Relaxed point defects in ZnGeGa2P4 (I-42m)

Each is one defect in a periodic cell, named by the atoms that it adds and removes. Nearby atoms may have rearranged, and its site needn't be the most stable one. Unless it was free, the lattice is the bulk crystal's, which may come from another functional.

Zn in place of one Ge atom (Ga12Ge5P24Zn7, charge -2), relaxed in r2SCAN:
48
Lattice="2.7253 -8.1758 -5.4061 2.7253 8.1758 -5.4061 8.1758 -2.7253 5.4061" pbc="T T T"
Zn 5.438 -0.005 -10.784
Ga 5.507 -2.714 -8.104
Ga 8.151 -0.054 -8.105
Ga 5.394 2.707 -8.095
P 4.105 -4.086 -6.75
P 6.8 -1.354 -6.76
P 4.091 1.345 -6.757
Ge 5.449 -5.456 -5.413
Zn 2.737 -2.7 -5.38
Zn 8.148 -2.704 -5.443
Zn 5.454 0.001 -5.417
Ge 10.878 0.006 -5.409
Zn 2.75 2.702 -5.438
Zn 8.158 2.698 -5.358
Ge 5.453 5.427 -5.41
P 4.097 -6.795 -4.056
P 6.789 -4.092 -4.064
P 4.103 -1.349 -4.064
P 9.521 -1.344 -4.079
P 6.799 1.339 -4.052
P 4.107 4.075 -4.07
P 12.24 -4.105 -4.037
Ga 8.163 -5.44 -2.703
Ga 5.393 -2.717 -2.714
Ga 10.904 -2.665 -2.699
Ga 2.749 -0.056 -2.714
Ga 8.163 0.045 -2.719
Ga 5.502 2.708 -2.721
Ga 10.903 2.723 -2.695
Ga 8.176 5.447 -2.701
P 6.807 -6.828 -1.357
P 9.531 -4.064 -1.352
P 6.828 -1.379 -1.358
P 4.078 1.376 -1.353
P 9.527 -9.521 -1.337
P 4.074 -4.105 -1.336
P 1.363 -1.373 -1.319
P 9.535 1.373 -1.322
P 6.825 4.085 -1.324
Ge 8.181 -2.715 -0.005
Zn 5.457 -0.004 -0.015
Ge 8.187 2.736 -0.002
P 9.516 -6.816 1.324
P 6.834 -4.071 1.341
P 4.088 -1.383 1.329
P 6.826 1.38 1.342
P 9.54 -1.383 1.354
Ga 8.191 0.003 2.706

Zn in place of one Ge atom (Ga12Ge5P24Zn7, charge -1, atomic moments summing to 0.6 μB), relaxed in r2SCAN:
48
Lattice="2.7253 -8.1758 -5.4061 2.7253 8.1758 -5.4061 8.1758 -2.7253 5.4061" pbc="T T T"
Zn 5.442 -0.002 -10.793
Ga 5.489 -2.723 -8.111
Ga 8.158 -0.035 -8.117
Ga 5.414 2.719 -8.104
P 4.101 -4.085 -6.757
P 6.782 -1.334 -6.786
P 4.106 1.336 -6.786
Ge 5.45 -5.453 -5.42
Zn 2.733 -2.709 -5.382
Zn 8.134 -2.695 -5.43
Zn 5.443 -0.004 -5.361
Ge 10.881 0.009 -5.412
Zn 2.761 2.691 -5.416
Zn 8.163 2.7 -5.356
Ge 5.456 5.431 -5.406
P 4.098 -6.791 -4.071
P 6.789 -4.089 -4.073
P 12.245 -4.102 -4.051
P 4.089 -1.362 -4.061
P 9.518 -1.339 -4.086
P 6.806 1.346 -4.053
P 4.116 4.073 -4.07
Ga 8.163 -5.44 -2.702
Ga 5.399 -2.721 -2.705
Ga 10.895 -2.687 -2.704
Ga 2.745 -0.053 -2.702
Ga 8.163 0.036 -2.705
Ga 5.497 2.707 -2.707
Ga 10.906 2.725 -2.69
Ga 8.178 5.452 -2.698
P 6.805 -6.822 -1.359
P 9.527 -4.067 -1.353
P 6.826 -1.38 -1.356
P 4.081 1.373 -1.354
P 9.529 -9.52 -1.34
P 4.079 -4.103 -1.334
P 1.366 -1.375 -1.319
P 9.542 1.366 -1.326
P 6.822 4.091 -1.329
Ge 8.178 -2.719 0
Zn 5.456 -0.002 -0.012
Ge 8.182 2.731 0.007
P 9.513 -6.813 1.323
P 6.832 -4.073 1.342
P 4.093 -1.382 1.329
P 6.824 1.378 1.342
P 9.542 -1.385 1.35
Ga 8.189 0.003 2.707

Ga in place of one P atom (Ga13Ge6P23Zn6, charge -2), relaxed in r2SCAN:
48
Lattice="2.7253 -8.1758 -5.4061 2.7253 8.1758 -5.4061 8.1758 -2.7253 5.4061" pbc="T T T"
Ga 5.449 -2.686 -8.125
P 4.125 -4.064 -6.775
P 6.823 -1.371 -6.726
P 4.08 1.372 -6.716
Ge 5.42 -5.477 -5.392
Zn 2.739 -2.733 -5.4
Zn 8.201 -2.719 -5.381
Ge 5.456 -0.004 -5.425
Zn 2.716 2.73 -5.378
Ga 4.031 -6.873 -4.073
P 6.833 -4.094 -4.079
P 12.24 -4.091 -4.107
P 4.113 -1.344 -4.059
P 9.585 -1.337 -4.057
P 6.82 1.346 -4.079
P 4.108 4.125 -4.07
Ga 5.446 -8.156 -2.717
Ga 2.746 -5.461 -2.721
Ga 8.146 -5.464 -2.695
Ga 5.459 -2.759 -2.713
Ga 10.927 -2.721 -2.695
Ga 2.742 0.01 -2.691
Ga 8.188 0 -2.705
Ga 5.468 2.725 -2.728
P 9.517 -9.537 -1.37
P 1.364 -1.381 -1.373
P 4.104 1.408 -1.37
P 6.832 4.083 -1.354
P 6.839 -6.861 -1.321
P 4.057 -4.069 -1.336
P 9.531 -4.08 -1.346
P 6.823 -1.374 -1.348
P 9.524 1.384 -1.333
Ge 8.222 -8.158 0.007
Zn 5.461 -5.451 -0.032
Ge 2.742 -2.696 -0.011
Ge 8.182 -2.722 -0.005
Zn 5.421 -0.006 -0.008
Ge 8.146 2.715 0.016
P 6.825 -4.075 1.327
P 6.799 1.354 1.347
P 9.527 -6.803 1.377
P 4.084 -1.384 1.361
P 9.517 -1.372 1.362
Ga 8.173 -5.449 2.682
Ga 5.45 -2.719 2.669
Ga 8.177 0.016 2.726
Zn 8.149 -2.75 5.346

Ga in place of one P atom (Ga13Ge6P23Zn6, charge -1, atomic moments summing to 0.5 μB), relaxed in r2SCAN:
48
Lattice="2.7253 -8.1758 -5.4061 2.7253 8.1758 -5.4061 8.1758 -2.7253 5.4061" pbc="T T T"
Ga 5.466 -2.698 -8.11
Ga 8.172 -0.069 -8.132
Ga 5.384 2.723 -8.129
P 4.12 -4.06 -6.784
P 6.823 -1.386 -6.71
P 4.059 1.367 -6.702
Ge 5.44 -5.467 -5.454
Zn 2.735 -2.727 -5.41
Zn 8.198 -2.736 -5.369
Ge 5.459 0.001 -5.424
Zn 2.709 2.738 -5.366
P 6.81 -4.112 -4.08
P 12.24 -4.095 -4.061
P 4.108 -1.341 -4.071
P 9.57 -1.34 -4.051
P 6.825 1.348 -4.082
P 4.116 4.124 -4.067
Ga 4.091 -6.804 -4.021
Ga 8.147 -5.464 -2.705
Ga 5.45 -2.751 -2.724
Ga 10.905 -2.717 -2.681
Ga 2.758 0.022 -2.703
Ga 8.182 0.004 -2.701
Ga 5.488 2.734 -2.734
P 6.82 -6.865 -1.358
P 4.055 -4.09 -1.365
P 1.4 -1.364 -1.35
P 6.819 -1.38 -1.353
P 4.127 1.408 -1.385
P 9.536 -9.498 -1.343
P 9.518 -4.083 -1.345
P 9.53 1.389 -1.331
P 6.841 4.088 -1.344
Zn 10.83 5.37 -0.07
Ge 8.187 -8.15 0.013
Zn 5.459 -5.459 -0.039
Ge 2.761 -2.721 -0.007
Ge 8.177 -2.722 -0.004
Zn 5.44 0.002 -0.015
Ge 8.161 2.722 0.009
P 6.822 -4.074 1.329
P 6.81 1.369 1.341
P 9.502 -6.784 1.357
P 4.111 -1.401 1.35
P 9.514 -1.374 1.363
Ga 8.168 -5.431 2.696
Ga 5.474 -2.724 2.698
Ga 8.185 0.029 2.71

Ga in place of one Zn atom (Ga13Ge6P24Zn5, charge +1), loosely relaxed in r2SCAN:
48
Lattice="2.7253 -8.1758 -5.4061 2.7253 8.1758 -5.4061 8.1758 -2.7253 5.4061" pbc="T T T"
Ga 5.477 -2.729 -8.098
Ga 8.184 -0.018 -8.093
Ga 5.42 2.734 -8.102
P 4.097 -4.09 -6.752
P 6.803 -1.35 -6.737
P 4.092 1.348 -6.748
Ge 5.459 -5.442 -5.432
Zn 2.727 -2.716 -5.409
Zn 8.173 -2.734 -5.401
Ga 13.619 -2.721 -5.4
Ge 5.446 0.003 -5.406
Ge 10.89 0.005 -5.388
Zn 2.727 2.729 -5.411
Ge 5.455 5.443 -5.392
P 4.1 -6.795 -4.059
P 6.788 -4.104 -4.059
P 12.249 -4.108 -4.056
P 4.091 -1.346 -4.062
P 9.538 -1.35 -4.063
P 6.798 1.355 -4.068
P 4.098 4.098 -4.064
Ga 8.173 -5.448 -2.709
Ga 5.441 -2.721 -2.704
Ga 10.887 -2.708 -2.7
Ga 2.729 0.024 -2.716
Ga 8.159 0.002 -2.708
Ga 5.451 2.721 -2.708
Ga 10.875 2.719 -2.713
Ga 8.165 5.422 -2.722
P 9.522 -9.525 -1.354
P 6.83 -6.827 -1.346
P 4.066 -4.075 -1.349
P 9.528 -4.079 -1.349
P 1.368 -1.368 -1.345
P 6.816 -1.372 -1.346
P 4.08 1.372 -1.343
P 9.524 1.367 -1.347
P 6.817 4.075 -1.344
Zn 5.447 -5.453 -0.008
Ge 8.173 -2.724 -0.016
Zn 5.457 0.003 0.001
Ge 8.169 2.714 -0.025
P 9.525 -6.813 1.342
P 6.826 -4.078 1.328
P 4.079 -1.371 1.347
P 9.526 -1.374 1.33
P 6.83 1.378 1.347
Ga 8.202 0.007 2.688

Ge in place of one Zn atom (Ga12Ge7P24Zn5, charge +2), loosely relaxed in r2SCAN:
48
Lattice="2.7253 -8.1758 -5.4061 2.7253 8.1758 -5.4061 8.1758 -2.7253 5.4061" pbc="T T T"
Ge 5.445 0.007 -10.801
Ga 5.495 -2.731 -8.092
Ga 8.19 -0.047 -8.076
Ga 5.4 2.742 -8.087
P 4.09 -4.08 -6.759
P 6.797 -1.354 -6.723
P 4.092 1.352 -6.739
Ge 5.466 -5.431 -5.461
Zn 8.159 -2.751 -5.392
Ge 5.439 0.003 -5.397
Ge 10.875 0.007 -5.363
Zn 2.728 2.734 -5.41
Ge 5.466 5.434 -5.366
P 4.101 -6.795 -4.06
P 12.248 -4.098 -4.057
P 4.081 -1.35 -4.059
P 9.525 -1.358 -4.062
P 6.8 1.353 -4.073
P 4.097 4.094 -4.058
P 6.772 -4.119 -4.048
Ga 8.176 -5.449 -2.711
Ga 5.438 -2.714 -2.705
Ga 10.875 -2.681 -2.683
Ga 2.742 0.049 -2.726
Ga 8.152 0 -2.711
Ga 5.459 2.716 -2.713
Ga 10.85 2.717 -2.724
Ga 8.166 5.394 -2.728
P 9.531 -9.527 -1.351
P 6.835 -6.832 -1.353
P 4.064 -4.067 -1.353
P 9.531 -4.083 -1.355
P 9.528 1.36 -1.354
P 1.366 -1.359 -1.34
P 6.816 -1.372 -1.349
P 4.091 1.371 -1.342
P 6.811 4.075 -1.342
Ge 8.168 2.706 -0.052
Zn 5.444 -5.457 -0.012
Zn 10.898 -5.438 -0.004
Ge 8.18 -2.718 -0.028
Zn 5.469 0.002 0
P 9.525 -6.808 1.345
P 6.83 -4.076 1.311
P 9.53 -1.373 1.323
P 6.837 1.385 1.348
P 4.093 -1.368 1.354
Ga 8.224 0.015 2.67

Ge in place of one Ga atom (Ga11Ge7P24Zn6, charge -1), relaxed in r2SCAN:
48
Lattice="2.7253 -8.1758 -5.4061 2.7253 8.1758 -5.4061 8.1758 -2.7253 5.4061" pbc="T T T"
Ga 5.471 -2.703 -8.09
Ge 5.264 2.507 -8.115
P 4.152 -4.122 -6.752
P 6.812 -1.297 -6.76
P 3.861 1.258 -6.437
Ge 5.593 -5.501 -5.503
Zn 2.777 -8.121 -5.376
Zn 2.763 -2.757 -5.407
Zn 8.184 -2.674 -5.412
Ge 5.433 -0.011 -5.358
Ge 10.882 0.031 -5.386
P 4.229 -6.725 -4.142
P 6.835 -4.099 -4.103
P 6.865 1.33 -4.084
P 4.119 4.14 -4.05
P 12.278 -4.055 -4.034
P 4.113 -1.396 -4.044
P 9.567 -1.34 -4.028
Ga 5.457 -8.156 -2.778
Ga 5.526 2.737 -2.784
Ga 8.171 -5.462 -2.731
Ga 5.425 -2.815 -2.72
Ga 2.751 0 -2.737
Ga 8.182 -0.008 -2.671
Ga 10.893 -2.738 -2.636
P 4.192 1.368 -1.473
P 6.823 -6.836 -1.383
P 3.987 -4.154 -1.398
P 6.82 -1.424 -1.351
P 1.366 -1.342 -1.359
P 9.509 -9.508 -1.299
P 9.516 -4.128 -1.337
P 9.522 1.408 -1.315
P 6.821 4.106 -1.347
Zn 5.44 -5.465 -0.062
Ge 2.716 -2.729 -0.052
Ge 8.179 -2.744 0
Zn 5.474 -0.002 -0.034
Ge 8.179 2.777 0.012
Zn 10.802 0.082 0.151
P 6.782 -4.071 1.323
P 4.081 -1.373 1.307
P 6.838 1.382 1.332
P 9.494 -6.766 1.357
P 9.466 -1.38 1.402
Ga 8.153 -5.412 2.69
Ga 5.445 -2.698 2.696
Ga 8.144 0.004 2.743

Ge in place of one Ga atom (Ga23Ge13P48Zn12, charge +1), relaxed in r2SCAN:
96
Lattice="-8.1758 -8.1758 -5.4061 8.1758 -8.1758 -5.4061 5.4505 -5.4505 10.8122" pbc="T T T"
P 1.368 -14.978 -9.47
Ge 0 -13.627 -8.113
P -1.349 -14.992 -6.754
P 1.35 -12.259 -6.755
Ge 0.032 -16.354 -5.396
Zn -2.735 -13.602 -5.399
Zn 2.738 -13.647 -5.402
Ge -0.024 -10.896 -5.395
Ge 5.452 -10.912 -5.408
P 4.102 -17.705 -4.068
P 1.359 -14.996 -4.054
P 4.099 -12.257 -4.066
P -1.356 -12.249 -4.053
P 1.358 -9.559 -4.075
P 6.806 -9.561 -4.066
P -4.103 -9.539 -4.068
P -1.343 -6.802 -4.068
P 4.092 -6.802 -4.067
Ga 2.74 -16.356 -2.7
Ga 0.005 -13.621 -2.692
Ga 5.457 -13.636 -2.702
Ga -2.732 -10.89 -2.694
Ga 2.736 -10.9 -2.704
Ga 8.179 -10.916 -2.705
Ga -5.439 -8.186 -2.677
Ga 0.006 -8.178 -2.709
Ga 5.443 -8.186 -2.735
Ga -2.712 -5.454 -2.707
Ga 2.72 -5.448 -2.704
P 1.386 -17.72 -1.337
P -1.368 -14.976 -1.343
P 4.08 -14.982 -1.333
P 1.385 -12.27 -1.341
P 6.823 -12.276 -1.343
P -1.366 -9.526 -1.347
P 4.089 -9.52 -1.342
P 9.529 -9.536 -1.343
P -4.066 -6.824 -1.345
P 1.381 -6.83 -1.347
P -1.369 -4.077 -1.346
P 4.069 -4.071 -1.342
Zn 5.476 -16.343 -0.003
Ge -2.721 -13.626 0.001
Ge 2.731 -13.623 0.005
Ge 8.185 -13.623 -0.008
Zn 0.004 -10.903 -0.001
Zn 5.455 -10.902 0.002
Ge -2.716 -8.181 0.001
Ge 2.728 -8.177 0.002
Zn 0.003 -5.456 -0.008
Ge 2.719 -2.722 0.01
P 4.081 -17.724 1.347
P 1.383 -14.983 1.34
P 6.83 -14.968 1.342
P -1.366 -12.281 1.339
P 4.075 -12.27 1.346
P 9.529 -12.275 1.341
P 1.377 -9.529 1.34
P 6.831 -9.516 1.335
P -1.373 -6.824 1.335
P 4.086 -6.828 1.334
P 1.377 -4.085 1.339
Ga 2.717 -16.335 2.733
Ga 8.191 -16.343 2.676
Ga 0.006 -13.629 2.702
Ga 5.459 -13.611 2.7
Ga 10.899 -13.639 2.691
Ga -2.719 -10.905 2.691
Ga 2.728 -10.893 2.71
Ga 8.186 -10.897 2.701
Ga 0.007 -8.17 2.691
Ga 5.457 -8.173 2.704
Ga 2.735 -5.452 2.7
P -1.345 -14.994 4.067
P 4.106 -14.988 4.064
P 9.547 -15.01 4.066
P 1.346 -12.25 4.069
P 12.253 -12.258 4.052
P 6.805 -12.24 4.062
P -1.352 -9.544 4.051
P 4.105 -9.545 4.063
P 1.356 -6.804 4.057
P 4.103 -4.102 4.061
Zn 2.726 -13.617 5.409
Zn 8.172 -13.628 5.394
Zn 13.607 -13.637 5.394
Ge 0.005 -10.873 5.396
Ge 5.454 -10.892 5.41
Ge 10.897 -10.926 5.396
Zn 2.731 -8.172 5.4
Zn 8.177 -8.177 5.407
Zn 2.733 -2.734 5.407
P 1.36 -9.552 6.745
P 4.106 -6.805 6.746
P 6.806 -9.544 6.751
Ga 5.454 -8.172 8.113

Ga in place of one Ge atom (Ga25Ge11P48Zn12, charge -1), relaxed in r2SCAN:
96
Lattice="-8.1758 -8.1758 -5.4061 8.1758 -8.1758 -5.4061 5.4505 -5.4505 10.8122" pbc="T T T"
Zn -0.001 -16.346 -10.803
P 1.373 -14.976 -9.459
Ga -0.034 -13.638 -8.1
P 1.345 -12.261 -6.751
Zn 2.718 -13.631 -5.383
Ge -0.005 -10.915 -5.404
Ge 5.458 -10.892 -5.393
Zn 2.717 -8.186 -5.411
P 4.087 -17.699 -4.058
P 1.352 -14.992 -4.06
P -1.354 -12.265 -4.062
P 4.104 -12.247 -4.065
P -4.096 -9.556 -4.072
P 1.349 -9.564 -4.065
P 6.804 -9.545 -4.056
P -1.357 -6.814 -4.06
P 4.089 -6.806 -4.08
Ga 2.709 -16.319 -2.709
Ga 0.023 -13.637 -2.708
Ga 5.452 -13.619 -2.698
Ga -2.725 -10.911 -2.707
Ga 2.727 -10.906 -2.694
Ga 8.203 -10.891 -2.698
Ga -5.46 -8.205 -2.695
Ga 0.002 -8.19 -2.702
Ga 5.456 -8.149 -2.698
Ga -2.732 -5.461 -2.697
Ga 2.726 -5.457 -2.71
P 4.081 -14.973 -1.336
P 1.368 -12.27 -1.329
P 6.826 -12.265 -1.346
P -1.38 -9.53 -1.338
P 4.081 -9.527 -1.345
P 9.527 -9.529 -1.348
P -4.087 -6.828 -1.342
P 1.375 -6.835 -1.348
P 6.814 -6.822 -1.349
P -1.381 -4.076 -1.343
P 4.068 -4.076 -1.347
Zn 5.452 -16.347 -0.001
Ge 2.719 -13.629 0.007
Ge 8.174 -13.614 0.002
Zn -0.003 -10.9 0.01
Zn 5.456 -10.894 0.021
Ge -2.737 -8.177 0.005
Ge 2.732 -8.18 0.003
Ga 8.172 -8.173 0.002
Zn -0.001 -5.459 -0.011
Zn 5.452 -5.464 -0.021
Ge 2.721 -2.728 -0.003
P 4.075 -17.722 1.329
P 1.367 -14.988 1.342
P 6.831 -14.978 1.342
P -1.382 -12.279 1.347
P 4.069 -12.282 1.343
P 9.519 -12.264 1.346
P 1.373 -9.524 1.348
P 6.815 -9.528 1.348
P -1.378 -6.825 1.341
P 4.079 -6.831 1.346
P 1.37 -4.087 1.33
Ga 2.727 -16.359 2.7
Ga 8.171 -16.357 2.713
Ga 0 -13.631 2.702
Ga 5.452 -13.629 2.699
Ga 10.893 -13.616 2.701
Ga -2.732 -10.894 2.703
Ga 2.728 -10.902 2.707
Ga 8.14 -10.887 2.697
Ga 0.001 -8.171 2.706
Ga 5.456 -8.205 2.7
Ga 2.729 -5.451 2.698
P 4.103 -15.005 4.058
P 9.553 -15.004 4.063
P 1.348 -12.252 4.063
P 6.795 -12.261 4.07
P 12.251 -12.25 4.064
P 4.087 -9.55 4.079
P -1.348 -9.549 4.065
P 9.547 -9.55 4.051
P 1.35 -6.796 4.067
P 6.801 -6.806 4.056
P 4.102 -4.105 4.068
Zn 2.724 -13.637 5.398
Ge -0.006 -10.906 5.417
Ge 5.442 -10.909 5.412
Ge 10.89 -10.894 5.399
Zn 2.718 -8.173 5.415
Zn 8.171 -8.184 5.395
Ge 5.455 -5.46 5.4
Zn 2.714 -2.716 5.386
P 6.796 -9.554 6.748
P 1.347 -9.552 6.755
P 4.098 -6.797 6.754
Ga 5.449 -8.178 8.111
P 6.817 -6.82 9.47
